Relaxed surfaces of IrTeLa2 (R-3m)

Miller indices refer to the conventional cell with roughly a = 4.3 Å, c = 21.9 Å. A slab's termination, or an adsorbate's site, needn't be the most stable one. Unless it was free, the lattice is the bulk crystal's, which may come from another functional.

A (10-14) slab (5 Ir, 10 La and 5 Te atoms), relaxed in r2SCAN:
20
Lattice="4.2995 0 0 0 9.0645 0 0 0 28.4478" pbc="T T F"
Te 2.15 2.552 7.78
La 0 5.104 8.01
Ir 2.15 6.968 8.093
La 0 0.011 8.293
La 2.15 7.076 10.939
Ir 0 0.059 11.058
Te 0 4.554 11.129
La 2.15 2.03 11.215
La 0 0.07 14.048
Ir 2.15 2.039 14.224
Te 2.15 6.572 14.224
La 0 4.008 14.4
La 2.15 2.048 17.233
Te 0 8.589 17.319
Ir 0 4.019 17.39
La 2.15 6.067 17.509
La 0 4.068 20.155
Ir 2.15 6.175 20.354
La 0 8.039 20.438
Te 2.15 1.527 20.668

A (10-17) slab (12 Ir, 24 La and 12 Te atoms), relaxed in r2SCAN:
48
Lattice="8.5989 0 0 -2.1497 11.5326 0 0 0 30.3317" pbc="T T F"
Te -0.004 7.077 7.662
La 2.048 4.969 8.845
La 6.549 4.966 8.843
Ir 4.297 3.016 9.153
Ir 0.002 3.017 9.271
La 2.195 1.172 9.621
La 6.407 1.18 9.633
Te 2.166 10.296 10.09
Te 6.434 10.315 10.069
La -0.005 7.882 10.864
La 4.304 7.984 11.134
Ir 2.156 5.956 11.437
Ir 6.445 5.953 11.438
La 4.299 3.961 11.854
La 0.001 3.945 11.958
Te 2.164 1.541 12.771
Te 6.438 1.54 12.777
La 2.141 10.627 13.535
La 6.464 10.627 13.48
Ir -0.001 8.72 13.874
Ir 4.305 8.718 13.896
La 2.139 6.778 14.276
La 6.46 6.778 14.285
Te 4.297 4.362 15.125
Te 0.002 4.365 15.207
La 6.439 1.949 16.046
La 2.16 1.95 16.055
Ir 8.593 0.01 16.435
Ir 4.301 0.007 16.458
La 0.009 9.633 16.797
La 4.285 9.633 16.852
Te 2.135 7.186 17.561
Te 6.461 7.188 17.555
La 4.298 4.783 18.373
La 0 4.767 18.478
Ir 2.144 2.772 18.894
Ir 6.453 2.774 18.894
La -0.004 0.743 19.198
La 4.304 0.845 19.468
Te -0.016 9.965 20.242
Te 4.315 9.945 20.262
La 6.492 7.547 20.699
La 2.105 7.555 20.711
Ir 4.298 5.711 21.06
Ir 0.003 5.712 21.178
La 2.252 3.758 21.487
La 6.349 3.761 21.488
Te 4.303 1.65 22.67
